Relaxed point defects in Hf7Pd8Sb4Sn4 (I-4m2)

Each is one defect in a periodic cell, named by the atoms that it adds and removes. Nearby atoms may have rearranged, and its site needn't be the most stable one. Unless it was free, the lattice is the bulk crystal's, which may come from another functional.

Sn in place of one Sb atom (Hf56Pd64Sb31Sn33, charge -1), relaxed in r2SCAN+rVV10:
184
Lattice="-17.7512 0 0 0 -17.7512 0 -8.8756 -8.8756 12.6121" pbc="T T T"
Hf -13.333 -17.728 0.012
Hf -4.436 -17.746 0.009
Sn -15.607 -15.608 0.001
Sb -6.719 -15.595 0.001
Hf -13.329 -13.33 0.001
Hf -4.432 -13.315 0.001
Sb -15.593 -11.032 0.004
Sb -11.041 -11.04 0
Sb -6.719 -11.035 0
Sb -2.154 -11.042 -0.001
Hf -13.316 -8.878 0.01
Hf -4.436 -8.877 0.011
Sb -15.594 -6.72 0.001
Sb -11.036 -6.719 0.001
Sb -6.72 -6.72 0.001
Sb -2.159 -6.719 0.001
Hf -13.314 -4.432 0.001
Hf -4.436 -4.436 0.001
Sb -15.597 -2.153 0.003
Sb -11.042 -2.153 0
Sb -6.719 -2.157 -0.001
Sb -2.158 -2.158 0
Pd -11.101 -13.315 1.539
Pd -6.65 -13.313 1.54
Pd -2.226 -13.318 1.539
Pd -15.525 -4.441 1.54
Pd -11.102 -4.438 1.538
Pd -6.651 -4.437 1.54
Pd -2.226 -4.438 1.539
Pd -15.452 -17.77 1.635
Pd -6.579 -17.752 1.623
Pd -2.304 -17.754 1.623
Pd -11.173 -17.747 1.621
Pd -15.523 -13.295 1.552
Pd -15.454 -8.872 1.625
Pd -11.174 -8.877 1.621
Pd -6.578 -8.877 1.624
Pd -2.299 -8.878 1.622
Sn -17.749 -17.753 3.079
Sn -8.878 -17.75 3.084
Hf -15.527 -15.533 3.121
Hf -11.102 -15.532 3.148
Hf -2.217 -15.535 3.149
Sn -17.753 -8.875 3.085
Sn -8.878 -8.876 3.086
Hf -19.97 -19.965 3.155
Hf -11.099 -19.962 3.153
Hf -6.653 -19.966 3.155
Sn -13.316 -17.758 3.156
Sn -4.44 -17.755 3.154
Hf -6.654 -15.533 3.152
Sn -17.748 -13.312 3.152
Sn -13.314 -13.311 3.221
Sn -8.878 -13.315 3.153
Sn -4.437 -13.317 3.219
Hf -15.527 -11.084 3.159
Hf -11.099 -11.095 3.152
Hf -6.653 -11.093 3.155
Hf -2.219 -11.096 3.153
Sn -13.313 -8.877 3.154
Sn -4.438 -8.879 3.156
Hf -15.529 -6.657 3.154
Hf -11.096 -6.659 3.153
Hf -6.654 -6.658 3.157
Hf -2.221 -6.659 3.155
Sn -17.752 -4.441 3.154
Sn -13.311 -4.442 3.22
Sn -8.879 -4.439 3.155
Sn -4.438 -4.441 3.221
Hf -15.527 -2.225 3.161
Pd -13.313 -19.902 4.69
Pd -4.439 -19.895 4.685
Pd -13.312 -15.609 4.683
Pd -4.438 -15.612 4.683
Pd -13.312 -11.015 4.689
Pd -4.439 -11.02 4.686
Pd -13.314 -6.736 4.684
Pd -4.439 -6.737 4.687
Pd -17.752 -19.964 4.769
Pd -8.874 -19.961 4.766
Pd -17.753 -15.541 4.762
Pd -8.876 -15.541 4.767
Pd -17.752 -11.084 4.769
Pd -8.875 -11.087 4.766
Pd -17.751 -6.666 4.768
Pd -8.875 -6.666 4.769
Hf -17.749 -22.188 6.316
Hf -8.874 -22.187 6.321
Sb -20.033 -20.032 6.308
Sb -15.473 -20.032 6.309
Sb -11.154 -20.03 6.307
Sb -6.596 -20.033 6.308
Hf -13.312 -17.751 6.29
Hf -8.874 -17.75 6.307
Hf -4.436 -17.752 6.294
Hf -17.75 -17.748 6.302
Sb -20.031 -15.472 6.304
Sb -15.473 -15.473 6.296
Sb -11.157 -15.471 6.304
Sb -6.596 -15.472 6.305
Hf -17.751 -13.314 6.312
Hf -8.876 -13.312 6.316
Sb -20.032 -11.158 6.307
Sb -15.472 -11.157 6.307
Sb -11.156 -11.158 6.306
Sb -6.598 -11.156 6.308
Hf -17.748 -8.874 6.307
Hf -13.312 -8.875 6.295
Hf -8.872 -8.875 6.313
Hf -4.438 -8.877 6.3
Sb -20.032 -6.596 6.306
Sb -15.471 -6.596 6.306
Sb -11.156 -6.596 6.304
Sb -6.598 -6.597 6.316
Pd -15.541 -17.751 7.844
Pd -6.664 -17.751 7.844
Pd -19.964 -17.749 7.845
Pd -11.088 -17.749 7.846
Pd -19.96 -8.876 7.843
Pd -15.539 -8.875 7.843
Pd -11.09 -8.877 7.843
Pd -6.665 -8.877 7.85
Pd -19.888 -22.187 7.925
Pd -15.612 -22.189 7.928
Pd -11.024 -22.188 7.923
Pd -6.734 -22.187 7.93
Pd -19.893 -13.314 7.928
Pd -15.613 -13.315 7.926
Pd -11.017 -13.315 7.929
Pd -6.737 -13.314 7.929
Sn -22.186 -22.19 9.391
Sn -13.316 -22.187 9.392
Sn -22.191 -13.312 9.392
Sn -13.315 -13.313 9.39
Hf -24.409 -24.402 9.493
Hf -15.534 -24.404 9.458
Sn -17.752 -22.19 9.46
Sn -8.881 -22.192 9.459
Hf -24.408 -19.977 9.464
Hf -19.971 -19.973 9.46
Hf -15.535 -19.972 9.459
Hf -11.087 -19.973 9.46
Sn -22.191 -17.754 9.46
Sn -17.752 -17.755 9.525
Sn -13.315 -17.755 9.458
Sn -8.875 -17.755 9.527
Hf -19.967 -15.529 9.459
Hf -15.535 -15.529 9.456
Hf -11.09 -15.53 9.459
Hf -6.659 -15.529 9.461
Sn -17.753 -13.315 9.459
Sn -8.878 -13.317 9.46
Hf -19.972 -11.093 9.46
Hf -15.535 -11.096 9.458
Hf -11.089 -11.093 9.457
Hf -6.66 -11.092 9.462
Sn -22.187 -8.873 9.461
Sn -17.75 -8.879 9.526
Sn -13.315 -8.877 9.459
Sn -8.878 -8.875 9.533
Hf -19.959 -6.653 9.454
Hf -11.099 -6.653 9.452
Pd -17.747 -24.333 10.989
Pd -8.893 -24.331 10.979
Pd -17.753 -20.05 10.991
Pd -8.872 -20.048 10.991
Pd -17.752 -15.456 10.99
Pd -8.876 -15.458 10.991
Pd -17.753 -11.174 10.991
Pd -8.878 -11.179 10.989
Pd -22.171 -24.398 11.06
Pd -13.316 -24.399 11.071
Pd -22.191 -19.977 11.073
Pd -13.314 -19.979 11.075
Pd -22.189 -15.524 11.072
Pd -13.314 -15.525 11.072
Pd -22.194 -11.102 11.072
Pd -13.314 -11.103 11.073
Sb -19.908 -24.469 12.608
Sb -11.029 -24.473 12.609
Hf -26.602 -22.21 12.599
Hf -17.754 -22.193 12.601
Hf -17.752 -13.312 12.601
Hf -8.87 -13.313 12.601
